Relaxed surfaces of OsAlPb2O6 (Fm-3m)

Miller indices refer to the conventional cell with roughly a = 7.8 Å. A slab's termination, or an adsorbate's site, needn't be the most stable one. Unless it was free, the lattice is the bulk crystal's, which may come from another functional.

A (100) slab (4 Al, 24 O, 4 Os and 8 Pb atoms), relaxed in r2SCAN:
40
Lattice="5.5093 0 0 0 5.5093 0 0 0 30.01" pbc="T T F"
O 2.755 2.755 7.203
Pb 0 2.755 7.453
Os 2.755 2.755 9.018
O 1.274 1.38 9.051
O 4.235 1.38 9.051
O 1.274 4.13 9.051
O 4.235 4.13 9.051
Al 0 0 9.34
O 0 0 11.126
Pb 2.755 0 11.071
Pb 0 2.755 11.112
O 2.755 2.755 11.116
Al 2.755 2.755 13.006
Os 0 0 13.101
O 1.396 1.381 13.062
O 4.113 1.381 13.062
O 1.396 4.128 13.062
O 4.113 4.128 13.062
O 0 0 15.048
Pb 2.755 0 14.982
Pb 0 2.755 15.027
O 2.755 2.755 14.962
O 1.358 1.374 16.948
O 4.151 1.374 16.948
Os 2.755 2.755 16.908
O 1.358 4.136 16.948
O 4.151 4.136 16.948
Al 0 0 17.003
O 0 0 18.893
Pb 2.755 0 18.897
Pb 0 2.755 18.937
O 2.755 2.755 18.883
Al 2.755 2.755 20.669
Os 0 0 20.993
O 1.481 1.375 20.959
O 4.028 1.375 20.959
O 1.481 4.134 20.959
O 4.028 4.134 20.959
Pb 2.755 0 22.557
O 0 0 22.808

A (100) slab (4 Al, 24 O, 4 Os and 8 Pb atoms), relaxed in r2SCAN with the first 20 atoms held:
40
Lattice="5.5093 0 0 0 5.5093 0 0 0 28.043" pbc="T T F"
O 0 0 11.095
Pb 2.755 0 11.12
Pb 0 2.755 11.12
O 2.755 2.755 11.144
Os 0 0 13.062
O 1.391 1.391 13.062
O 4.118 1.391 13.062
Al 2.755 2.755 13.062
O 1.391 4.118 13.062
O 4.118 4.118 13.062
O 0 0 15.029
Pb 2.755 0 15.005
Pb 0 2.755 15.005
O 2.755 2.755 14.981
Al 0 0 16.948
O 1.363 1.363 16.948
O 4.146 1.363 16.948
Os 2.755 2.755 16.948
O 1.363 4.146 16.948
O 4.146 4.146 16.948
Pb 2.515 0.243 7.16
O 2.518 2.694 7.235
Pb 0.003 3.128 7.204
O 0.254 5.405 7.304
O 3.914 4.359 9.026
Al 5.489 0.06 9.131
O 4.37 1.603 9.074
Os 2.747 2.763 9.146
O 1.636 1.1 9.188
O 1.105 3.85 9.203
O 5.504 0.002 18.935
O 2.753 2.756 18.901
Pb 2.76 0 19.037
Pb 0 2.752 19.037
Al 2.757 2.753 20.698
Os 0.004 5.507 20.804
O 1.394 1.393 20.856
O 4.116 1.393 20.851
O 1.394 4.116 20.859
O 4.116 4.116 20.854

A (311) slab (10 Al, 60 O, 10 Os and 20 Pb atoms), relaxed in r2SCAN with the first 38 atoms held:
100
Lattice="9.5255 0 0 -3.1527 10.5427 0 0 0 26.163" pbc="T T F"
Pb 4.754 1.445 11.32
O -0.028 1.457 11.313
O -0.805 4.063 11.314
O 3.958 4.078 11.338
O -1.605 6.728 11.313
Pb 3.178 6.716 11.32
O -2.381 9.335 11.314
O 2.382 9.349 11.338
Os 1.576 0.487 11.907
Os 0 5.758 11.907
O 2.381 2.181 12.5
O 7.144 2.167 12.477
O 1.605 4.788 12.502
Pb 6.348 4.8 12.494
O 5.567 7.438 12.477
O 0.805 7.453 12.5
O 0.028 10.059 12.502
Pb 4.771 10.071 12.494
Al 3.17 3.842 13.082
Al 1.593 9.113 13.082
O 0.772 0.246 13.686
O 5.534 0.232 13.663
Pb -0.008 2.884 13.669
O 4.735 2.896 13.661
O -0.805 5.517 13.686
O 3.958 5.503 13.663
Pb -1.585 8.155 13.669
O 3.158 8.167 13.661
Os 6.339 1.926 14.256
Os 4.763 7.197 14.256
Pb 3.161 0.968 14.843
O 2.381 3.606 14.825
O 7.144 3.621 14.849
Pb 1.585 6.24 14.843
O 0.805 8.878 14.825
O 5.567 8.892 14.849
O 7.944 0.956 14.85
O 6.367 6.228 14.85
O 0.943 7.222 7.087
Os -0.4 8.386 7.278
O -0.157 10.157 7.284
O -2.002 7.744 7.7
O 1.742 1.758 7.945
Pb 6.328 2.133 7.914
O 5.711 4.542 7.872
Pb 5.037 7.061 7.936
O 4.024 9.884 7.868
O 0.837 4.802 7.985
Al 3.242 0.988 8.547
Al 1.689 6.268 8.524
Pb 0.097 0.491 8.668
Pb -1.253 4.97 8.778
O 4.042 2.648 8.878
O 3.33 5.523 8.866
O 4.901 0.224 8.998
O 8.525 2.534 8.997
O 2.425 7.976 9.039
Pb 1.588 3.358 9.539
Os 4.809 4.344 9.528
Os 3.283 9.612 9.463
O 5.699 6.08 10.043
O 4.921 8.491 9.954
O 2.441 0.55 10.143
O 6.303 3.21 10.134
O 7.191 0.617 10.249
O 0.801 6.193 10.167
Pb 0.121 8.669 10.318
Al 7.959 2.389 10.773
Al 6.33 7.673 10.897
Al -1.567 5.283 15.266
Al 9.482 0.024 15.39
Pb 4.642 4.287 15.846
O 0.725 1.796 15.913
O 5.474 1.863 16.02
O 3.961 6.762 15.996
O -1.54 9.746 16.029
O -0.936 6.876 16.12
O -0.159 4.465 16.209
Os -0.046 8.611 16.635
Pb 3.175 9.598 16.625
Os 1.479 3.343 16.7
O 2.338 4.979 17.124
O 3.015 2.189 17.165
O 5.763 10.421 17.167
O 1.432 7.432 17.297
O 0.721 10.307 17.285
Pb 6.015 7.986 17.386
Pb 7.818 1.921 17.496
Al 4.673 1.425 17.616
Al 3.074 6.687 17.639
Pb 1.587 0.279 18.249
O 6.173 0.655 18.218
Pb -0.275 5.895 18.227
O 3.926 8.154 18.178
O 0.738 3.071 18.295
O -0.949 8.414 18.291
O 6.765 5.213 18.465
O 4.92 2.799 18.878
Os 5.162 4.57 18.886
O 3.818 5.733 19.076

A (211) slab (8 Al, 48 O, 8 Os and 16 Pb atoms), relaxed in r2SCAN with the first 24 atoms held:
80
Lattice="5.5093 0 0 0 13.483 0 0 0 27.1366" pbc="T T F"
O 1.363 3.33 11.989
O 4.146 3.33 11.989
O 1.391 10.094 11.973
O 4.118 10.094 11.973
Al 0 2.215 12.775
Pb 0 5.586 12.775
O 2.755 5.6 12.794
Os 0 8.957 12.775
Pb 0 12.328 12.775
O 2.755 12.314 12.755
O 1.363 1.101 13.56
O 4.146 1.101 13.56
O 1.391 7.82 13.576
O 4.118 7.82 13.576
O 0 3.321 14.342
Pb 2.755 3.335 14.362
Al 2.755 6.706 14.362
O 0 10.091 14.382
Pb 2.755 10.077 14.362
Os 2.755 13.447 14.362
O 1.391 5.592 15.148
O 4.118 5.592 15.148
O 1.363 12.31 15.164
O 4.146 12.31 15.164
Pb 3.837 5.077 6.717
O 3.182 3.076 6.956
O 3.503 9.858 7.167
Pb 3.123 12.144 7.911
O 5.462 12.194 8.115
O 5.486 5.262 8.158
Al 2.838 2.113 8.325
Os 2.945 8.663 8.368
O 4.192 7.423 8.491
O 4.166 1.041 8.744
O 1.434 1.081 8.734
O 1.342 7.865 8.83
O 2.474 10.217 9.432
Al 0.062 6.519 9.512
Os 0.046 13.447 9.545
O 2.745 3.308 9.638
Pb 0.087 3.42 9.558
Pb 0.079 10.178 9.658
O 4.038 12.298 10.308
O 1.37 5.616 10.46
O 4.18 5.616 10.507
O 1.327 12.268 10.467
O 5.454 7.851 11.144
O 5.48 1.069 11.233
Os 2.771 4.459 11.191
Al 2.742 11.224 11.203
Pb 2.815 1.058 11.257
Pb 2.802 7.687 11.331
Pb 0.046 1.237 15.804
Os 0.018 4.464 15.948
Pb 0.029 7.859 15.868
O 2.742 7.854 15.912
Al 0.013 11.189 15.928
O 2.687 1.072 15.988
O 1.411 3.299 16.647
O 4.112 3.315 16.669
O 1.501 10.226 16.746
O 4.327 9.984 16.753
O 5.481 5.621 17.501
Pb 2.745 12.264 17.509
Al 2.812 2.405 17.629
Pb 2.854 5.512 17.584
Os 2.818 8.977 17.594
O 5.195 12.191 17.683
O 4.081 1.063 18.288
O 1.318 8.019 18.335
O 4.126 7.774 18.484
O 1.441 1.481 18.668
Os 0.163 0.263 18.775
Al 0.103 6.827 18.804
O 2.759 3.657 18.982
O 2.999 10.246 18.998
Pb 5.401 10.234 19.151
O 0.571 12.544 20.011
O 0.581 5.884 20.146
Pb 1.127 3.858 20.421

A (110) slab (4 Al, 24 O, 4 Os and 8 Pb atoms), relaxed in r2SCAN:
40
Lattice="5.5093 0 0 0 7.7707 0 0 0 25.4663" pbc="T T F"
O 3.999 3.864 7.134
O 1.174 3.861 7.453
Pb 5.293 5.61 8.012
Pb 5.317 2.156 8.262
O 2.749 5.981 8.408
O 2.782 1.782 8.532
Os 2.711 3.912 8.502
Al 2.685 7.749 8.999
O 4.461 3.98 9.677
O 1.18 7.708 9.841
O 4.041 7.674 10.083
O 1.583 3.897 10.161
O 5.463 1.963 11.243
Os 5.499 0.001 11.338
Al 0.03 3.89 11.268
Pb 2.727 2.035 11.401
Pb 2.729 5.744 11.425
O 0.061 5.802 11.489
O 4.023 3.85 12.519
O 1.475 0.106 12.636
O 1.293 3.77 12.798
O 4.254 0.026 12.917
O 2.706 5.845 13.945
Pb 0.038 1.843 14.031
Pb 0.036 5.902 14.008
Os 2.776 3.876 14.097
O 2.814 1.913 14.194
Al 2.735 7.758 14.166
O 1.181 7.75 15.272
O 4.233 3.974 15.354
O 1.586 3.938 15.593
O 3.813 7.666 15.758
Al 0.081 3.898 16.437
O 5.493 2.094 16.902
Os 0.054 7.735 16.931
O 0.018 5.666 17.027
Pb 2.958 1.722 17.169
Pb 2.983 6.037 17.424
O 1.592 0.016 17.979
O 4.277 0.012 18.3

A (221) slab (8 Al, 48 O, 8 Os and 16 Pb atoms), relaxed in r2SCAN with the first 36 atoms held:
80
Lattice="5.5093 0 0 0 16.489 0 0 0 24.8054" pbc="T T F"
O 1.363 10.531 10.442
O 4.146 10.531 10.442
O 1.363 2.277 10.468
O 4.146 2.277 10.468
Al 2.755 6.404 10.455
Os 0 14.648 10.455
O 0 0.013 11.113
Pb 0 8.235 11.105
O 2.755 8.212 11.096
Pb 2.755 16.479 11.105
O 1.391 5.948 11.741
O 4.118 5.948 11.741
Al 0 1.821 11.754
Os 2.755 10.066 11.754
O 1.391 14.183 11.767
O 4.118 14.183 11.767
O 0 3.629 12.395
Pb 2.755 3.652 12.403
Pb 0 11.897 12.403
O 2.755 11.92 12.411
O 1.363 1.366 13.039
O 4.146 1.366 13.039
Os 0 5.483 13.052
O 1.363 9.601 13.065
O 4.146 9.601 13.065
Al 2.755 13.728 13.052
O 0 7.337 13.709
Pb 2.755 7.314 13.701
O 2.755 15.536 13.693
Pb 0 15.559 13.701
Os 2.755 0.901 14.35
Al 0 9.145 14.35
O 1.391 13.272 14.337
O 4.118 13.272 14.337
O 1.391 5.019 14.363
O 4.118 5.019 14.363
O 2.473 14.748 6.722
Pb 2.746 10.314 7.021
Pb 0.54 13.77 7.051
O 1.346 11.728 7.884
O 1.348 3.2 8.012
O 4.155 3.178 8.007
O 4.156 11.508 7.998
O 0.161 9.33 8.072
Al 2.754 15.639 8.153
O 2.734 0.91 8.408
Os 0.065 7.578 8.408
Pb 5.506 1.129 8.555
O 1.529 6.711 8.936
O 4.052 6.796 8.929
Os 2.748 2.823 9.051
Al 0.048 11.09 9.106
O 1.302 15.109 9.072
O 4.156 15.149 9.106
Pb 2.892 12.619 9.667
O 5.485 12.827 9.842
Pb 5.475 4.425 9.856
O 2.792 4.579 9.892
O 0.038 10.97 14.913
Pb 2.72 11.124 14.95
O 2.73 2.723 14.963
Pb 0.137 2.931 15.139
O 1.402 0.4 15.699
O 4.057 0.441 15.733
Al 2.803 4.459 15.7
Os 5.503 12.725 15.755
O 1.297 8.753 15.878
O 4.283 8.838 15.869
Pb 2.751 14.42 16.249
Os 2.819 7.971 16.397
O 5.489 14.638 16.397
O 2.915 6.219 16.732
Al 0 16.398 16.652
O 1.401 4.04 16.808
O 4.102 12.348 16.793
O 1.4 12.371 16.799
O 4.101 3.822 16.921
Pb 3.296 1.778 17.755
Pb 5.501 5.235 17.785
O 5.228 0.8 18.084

A (210) slab (12 Al, 72 O, 12 Os and 24 Pb atoms), relaxed in r2SCAN with the first 48 atoms held:
120
Lattice="9.5255 0 0 -3.1527 14.2199 0 0 0 24.8894" pbc="T T F"
Pb 1.585 1.424 10.703
O 6.367 1.415 10.714
Pb 3.178 4.979 10.703
O 7.921 4.988 10.693
O 0.028 8.525 10.714
Pb 4.771 8.534 10.703
O 1.582 12.098 10.693
Pb 6.364 12.089 10.703
Al 7.932 0.714 11.574
O 3.958 2.495 11.592
O 8.721 2.474 11.574
Os 0 4.269 11.574
O 5.567 6.043 11.557
O 0.805 6.064 11.574
Al 1.593 7.824 11.574
O 2.382 9.584 11.574
O 7.145 9.605 11.592
Os 3.186 11.379 11.574
O -0.772 13.153 11.557
O 3.991 13.174 11.574
Pb 4.754 0.004 12.445
O 9.497 0.013 12.434
Pb 6.348 3.559 12.445
O 3.158 7.123 12.434
Pb 7.941 7.114 12.445
Pb 0.008 10.669 12.445
O 1.605 3.55 12.456
O 4.791 10.66 12.456
O 2.381 1.089 13.315
O 7.144 1.067 13.298
Al 3.17 2.849 13.315
O -0.805 4.63 13.333
O 3.958 4.608 13.315
Os 4.763 6.403 13.315
O 0.805 8.177 13.298
O 5.567 8.199 13.315
Al 6.356 9.958 13.315
O -2.381 11.718 13.315
O 2.382 11.74 13.333
Os -1.576 13.513 13.315
Pb -0.008 2.138 14.186
O 4.735 2.147 14.175
Pb 1.585 5.693 14.186
O 6.367 5.684 14.197
Pb 3.178 9.248 14.186
O -1.605 9.257 14.175
O 0.028 12.794 14.197
Pb 4.771 12.803 14.186
O 8.851 0.29 6.471
O 1.841 7.724 7.243
Pb 5.798 8.173 7.174
O 4.265 9.725 7.248
Pb 3.206 0.304 7.401
O 2.224 4.922 7.574
Os 9.44 0.082 8.039
O 0.814 1.934 7.954
O 5.554 1.693 8.127
O -0.733 8.801 8.149
O 7.085 5.324 8.185
Os 2.778 6.557 8.165
O 5.555 12.467 8.18
O 0.877 12.584 8.172
Al 4.979 10.845 8.343
Al 1.659 3.371 8.405
Pb 7.479 3.091 8.493
Pb 1.396 9.801 8.559
Pb -0.504 6.416 8.689
O 4.583 6.622 8.683
O 6.327 9.781 8.882
Pb 2.952 13.488 8.943
O -1.52 13.678 8.92
O 3.197 2.849 8.993
O 2.478 7.636 9.747
O 3.959 0.359 9.8
Os 4.79 2.137 9.826
O 0.827 4.02 9.811
O 7.137 7.409 9.81
Os -1.542 9.236 9.815
O -0.782 11.017 9.848
O 3.965 10.97 9.811
Al -0.004 12.704 9.809
O 8.894 0.353 9.882
O 5.591 3.944 9.867
Al 6.389 5.642 9.854
Al 7.899 5.031 15.035
O -0.828 6.729 15.022
O 5.394 10.32 15.007
O 2.392 13.875 15.042
Os 6.305 1.436 15.075
O 2.284 3.035 15.143
O 7.151 3.264 15.08
O 3.935 6.654 15.078
Os -0.028 8.536 15.063
O 0.803 10.314 15.089
Al 1.615 12.188 15.081
O -2.355 13.922 15.078
O 1.566 7.825 15.897
Pb -1.341 11.405 15.946
O 7.961 0.891 16.008
O 3.129 11.214 15.969
O 0.18 4.051 16.206
Pb 5.268 4.256 16.203
Pb 3.366 0.872 16.332
Pb 6.811 7.582 16.398
Al 3.104 7.301 16.485
Al 6.157 14.047 16.547
O 5.495 1.871 16.741
Os 1.985 4.116 16.723
O 7.204 5.348 16.705
O 0.734 12.308 16.718
O 5.58 12.425 16.709
O -0.79 8.98 16.762
O 3.948 8.739 16.936
Os 4.848 10.59 16.85
O 2.538 5.75 17.316
Pb 1.557 10.366 17.488
O 0.502 0.947 17.641
O 2.924 2.95 17.646
Pb 8.496 2.498 17.718
O 5.44 10.382 18.417
